Relaxed structures from a DFT study of an interstitial O2 molecule in amorphous In-Ga-Zn oxide (In:Ga:Zn = 1:4:1)

They can include metastable forms and reference structures, such as a clean host or a free molecule. Learned potentials proposed many of the starting structures, and made any amorphous part.

A periodic cell (Ga48In12O104Zn12, charge -2), relaxed in r2SCAN:
176
Lattice="12.8 0 0 0 12.8 0 0 0 12.8" pbc="T T T"
O 8.531 0.052 0.09
O 7.608 4.614 0.167
O 5.478 0.097 0.344
O 0.038 3.958 0.312
Zn 11.963 5.717 0.274
O 2.738 5.871 0.305
O 8.481 9.943 0.324
O 11.126 10.757 0.277
Ga 1.734 10.702 0.54
O 11.785 1.259 0.616
Ga 5.382 2 0.583
O 9.665 2.955 0.599
O 5.202 4 0.597
In 7.011 11.458 0.649
Zn 1.754 7.598 0.754
Ga 2.673 0.89 1.096
O 10.333 5.594 1.226
O 10.809 8.368 1.265
Ga 4.334 8.876 1.309
Zn 8.78 1.393 1.416
Zn 1.458 4.642 1.362
O 7.92 6.958 1.376
O 2.557 9.194 1.639
Ga 9.851 9.998 1.587
O 2.92 11.934 1.559
O 5.737 10.039 1.746
O 6.844 2.153 1.78
In 4.24 5.438 1.799
O 0.41 6.49 1.754
Ga 6.979 4.078 1.9
O 4.091 1.726 2.018
O 1.467 1.939 2.039
O 4.99 7.318 2.01
Ga 10.063 3.999 2.07
Ga 9.612 7.16 2.056
Ga 12.447 1.817 2.233
O 0.586 11.113 2.274
Zn 6.803 8.072 2.396
O 7.174 12.11 2.682
O 11.599 3.335 2.925
O 2.646 4.46 2.898
O 8.84 8.867 2.913
O 10.141 11.276 2.893
O 8.495 4.121 3.026
O 5.693 4.657 3.142
Ga 2.156 11.568 3.189
In 5.663 0.944 3.302
O 9.417 1.231 3.27
Ga 12.403 6.993 3.336
Ga 11.898 11.458 3.286
O 12.091 0.573 3.548
Ga 6.11 10.675 3.604
O 10.562 6.679 3.684
In 2.697 2.426 3.852
O 0.102 8.665 3.881
O 6.235 8.86 4.057
Ga 8.471 12.573 4.057
O 4.904 11.967 4.151
O 3.123 7.369 4.33
O 2.798 10.291 4.332
O 2.147 0.238 4.373
Zn 8.311 2.795 4.45
Ga 1.897 8.707 4.429
Zn 12.405 4.137 4.468
Zn 2.323 5.59 4.544
Ga 8.811 9.441 4.646
O 7.197 1.154 4.736
O 4.655 2.369 4.7
O 0.374 5.909 4.663
Ga 10.843 1.247 4.773
Ga 5.268 4.29 4.913
O 7.725 10.957 4.887
O 12.598 11.163 4.974
O 1.138 3.093 5.08
In 4.989 7.846 5.336
O 10.088 2.799 5.41
Ga 9.948 6.794 5.443
O 10.442 9.803 5.38
Ga 0.704 12.678 5.547
O 5.972 6.02 5.616
O 9.721 12.776 5.596
O 3.587 4.653 5.732
O 8.471 7.874 5.688
Ga 12.214 9.334 5.683
O 6.827 3.59 5.806
In 3.691 11.454 5.87
O 9.169 5.256 6.12
O 12.361 1.183 6.157
O 1.195 8.831 6.186
O 11.451 7.448 6.307
O 5.452 10.096 6.258
In 5.954 1.646 6.509
O 11.979 4.396 6.544
Ga 7.344 5.238 6.537
Ga 0.347 2.813 6.799
Ga 12.662 6.145 6.853
Zn 10.271 11.042 6.914
Ga 6.973 11.073 6.864
O 1.644 11.896 6.893
O 4.368 0.296 6.969
Ga 10.07 3.785 6.977
O 3.915 7.979 7.127
O 7.314 0.063 7.193
Ga 9.031 0.701 7.24
O 1.675 6.243 7.226
O 8.512 10.131 7.399
Ga 2.963 4.855 7.46
Ga 8.091 8.362 7.495
Ga 2.158 8.062 7.566
O 11.969 10.046 7.623
O 8.839 2.447 7.845
O 3.44 10.366 7.81
O 1.795 3.387 7.894
O 6.406 7.94 7.957
Ga 5.051 9.302 8.067
Ga 0.964 10.797 8.238
O 10.242 12.535 8.204
O 11.948 2.496 8.377
O 7.374 5.382 8.372
O 5.822 2.38 8.46
O 9.318 7.496 8.548
O 10.226 4.73 8.612
O 6.105 10.861 8.593
Ga 3.843 0.047 8.663
O 12.336 6.821 8.693
O 4.008 5.38 8.825
In 11.137 8.491 8.768
Zn 5.683 6.318 8.913
O 1.42 9.092 8.964
O 3.034 11.172 8.963
In 11.802 0.588 9.235
Ga 7.447 2.378 9.245
Ga 8.904 5.83 9.321
O 2.723 1.283 9.498
Ga 11.54 3.895 9.534
O 0.434 11.974 9.552
Ga 1.58 3.005 9.747
O 4.569 8.693 9.781
O 7.773 0.688 10.014
O 0.395 4.541 10.018
Ga 6.686 11.891 9.957
O 4.943 0.099 10.2
Ga 0.476 6.393 10.215
O 2.167 6.992 10.489
O 8.403 11.124 10.486
O 7.829 3.544 10.61
Ga 4.037 1.971 10.71
In 2.687 9.084 10.746
O 10.461 9.093 10.69
O 0.403 1.865 10.76
O 3.002 3.546 10.816
Zn 1.586 0.072 10.909
In 3.55 5.569 11.035
O 5.646 5.74 10.99
O 10.854 0.22 11.095
O 10.776 3.337 11.096
O 9.159 5.809 11.132
Ga 9.05 12.744 11.148
O 7.389 8.268 11.173
Ga 5.688 8.982 11.208
Ga 8.76 9.543 11.318
O 5.605 2.401 11.532
O 5.944 10.845 11.527
O 12.234 6.897 11.626
Ga 6.283 4.153 11.688
O 2.971 10.948 11.762
Ga 9.157 4.019 11.901
Ga 4.418 12.064 11.874
O 3.15 0.93 12.113
Ga 12.128 2.592 12.137
Zn 7.803 6.658 12.3
O 4.31 8.478 12.304
In 11.805 8.868 12.285
O 1.068 9.147 12.334
O 0.785 12.165 12.533
Ga 11.785 12.358 12.598

A periodic cell (Ga48In12O104Zn12, charge -2), relaxed in HSE06:
176
Lattice="12.8 0 0 0 12.8 0 0 0 12.8" pbc="T T T"
O 8.508 0.057 0.087
O 7.61 4.611 0.159
O 5.466 0.088 0.338
O 0.041 3.967 0.307
Zn 11.964 5.728 0.286
O 2.758 5.871 0.306
O 8.479 9.966 0.331
O 11.122 10.759 0.266
Ga 1.742 10.698 0.538
O 11.806 1.261 0.604
Ga 5.387 1.986 0.59
O 9.662 2.954 0.591
O 5.228 3.998 0.621
In 7.002 11.462 0.662
Zn 1.76 7.603 0.756
Ga 2.677 0.885 1.107
O 10.338 5.597 1.241
Zn 1.469 4.662 1.349
O 10.799 8.373 1.251
Ga 4.346 8.875 1.302
Zn 8.767 1.396 1.417
O 7.931 6.963 1.381
O 2.574 9.199 1.624
Ga 9.851 9.997 1.583
O 2.909 11.934 1.565
O 6.836 2.144 1.788
In 4.25 5.434 1.796
O 0.414 6.503 1.757
O 5.744 10.035 1.752
Ga 6.968 4.07 1.893
O 4.096 1.717 2.014
O 1.47 1.932 2.045
O 4.988 7.311 1.994
Ga 10.062 3.996 2.058
Ga 9.617 7.166 2.061
Ga 12.45 1.813 2.229
O 0.589 11.103 2.28
Zn 6.798 8.061 2.409
O 7.155 12.114 2.688
O 11.596 3.328 2.914
O 2.658 4.459 2.89
O 8.84 8.862 2.918
O 10.157 11.25 2.895
O 8.492 4.103 3.006
O 5.697 4.667 3.146
Ga 2.151 11.565 3.194
In 5.647 0.937 3.309
O 9.403 1.216 3.274
Ga 12.413 6.992 3.345
Ga 11.904 11.454 3.288
O 12.074 0.57 3.534
Ga 6.105 10.669 3.612
O 10.57 6.695 3.685
In 2.689 2.427 3.852
O 0.117 8.655 3.902
O 6.201 8.855 4.063
Ga 8.444 12.581 4.07
O 4.902 11.964 4.157
O 2.79 10.303 4.35
O 2.13 0.243 4.362
Zn 8.313 2.791 4.44
O 3.123 7.38 4.351
Zn 12.413 4.125 4.462
Zn 2.328 5.594 4.531
Ga 1.904 8.717 4.457
O 0.378 5.893 4.648
Ga 8.829 9.448 4.643
O 7.178 1.159 4.732
O 4.642 2.372 4.688
Ga 10.835 1.237 4.765
Ga 5.263 4.289 4.909
O 7.728 10.949 4.875
O 12.59 11.164 4.978
O 1.143 3.087 5.081
In 4.986 7.837 5.349
O 10.092 2.794 5.404
Ga 9.953 6.799 5.44
O 10.451 9.791 5.392
Ga 0.705 12.672 5.546
O 5.968 6.019 5.625
O 9.71 12.781 5.593
O 3.588 4.658 5.733
O 8.481 7.88 5.686
Ga 12.219 9.33 5.692
O 6.821 3.591 5.793
In 3.702 11.456 5.88
O 12.366 1.185 6.139
O 9.169 5.258 6.111
O 1.195 8.839 6.204
O 11.46 7.43 6.299
O 5.46 10.113 6.268
In 5.956 1.643 6.498
Ga 7.345 5.23 6.525
O 11.984 4.39 6.552
Ga 0.346 2.806 6.795
Ga 12.656 6.14 6.874
Zn 10.276 11.033 6.922
Ga 6.977 11.074 6.872
O 1.644 11.883 6.88
O 4.368 0.309 6.966
Ga 10.069 3.787 6.963
O 3.914 8.006 7.126
O 7.319 0.063 7.174
Ga 9.033 0.698 7.236
O 1.669 6.248 7.231
O 8.511 10.126 7.388
Ga 2.953 4.854 7.453
Ga 8.088 8.361 7.488
Ga 2.161 8.062 7.572
O 11.969 10.03 7.643
O 8.855 2.44 7.843
O 3.462 10.408 7.822
O 1.788 3.39 7.891
O 6.406 7.946 7.963
Ga 5.055 9.316 8.071
Ga 0.978 10.801 8.238
O 10.25 12.54 8.193
O 5.851 2.381 8.427
O 11.964 2.476 8.386
O 7.385 5.39 8.357
O 9.322 7.503 8.541
O 10.23 4.722 8.602
O 6.127 10.859 8.601
Ga 3.859 0.079 8.665
O 12.34 6.847 8.701
O 3.992 5.387 8.816
In 11.129 8.497 8.789
Zn 5.684 6.3 8.904
O 3.047 11.205 8.935
O 1.457 9.11 8.967
In 11.79 0.58 9.239
Ga 7.456 2.364 9.234
Ga 8.915 5.833 9.302
O 2.734 1.302 9.503
Ga 11.533 3.875 9.527
O 0.437 11.993 9.531
Ga 1.565 3.015 9.741
O 4.569 8.717 9.786
O 7.778 0.678 10.009
O 0.376 4.548 10.002
Ga 6.687 11.889 9.967
O 4.946 0.099 10.204
Ga 0.465 6.395 10.223
O 2.158 6.989 10.504
O 8.406 11.123 10.493
O 7.811 3.511 10.62
O 10.459 9.088 10.703
O 0.404 1.876 10.761
Ga 3.993 1.981 10.752
O 2.974 3.561 10.821
In 2.696 9.077 10.757
Zn 1.571 0.078 10.909
In 3.54 5.569 11.024
O 5.621 5.71 10.981
O 10.847 0.213 11.093
O 10.775 3.331 11.094
O 9.146 5.785 11.111
O 7.393 8.275 11.194
Ga 5.695 8.991 11.206
Ga 9.044 12.74 11.156
Ga 8.759 9.551 11.332
O 5.565 2.41 11.547
O 5.952 10.848 11.531
O 12.231 6.907 11.632
Ga 6.278 4.146 11.694
O 2.981 10.938 11.765
Ga 9.145 4.001 11.886
Ga 4.419 12.059 11.861
O 3.13 0.923 12.121
Ga 12.134 2.603 12.136
Zn 7.827 6.653 12.306
O 4.322 8.485 12.3
In 11.808 8.876 12.29
O 1.065 9.147 12.334
O 0.779 12.142 12.522
Ga 11.787 12.356 12.592
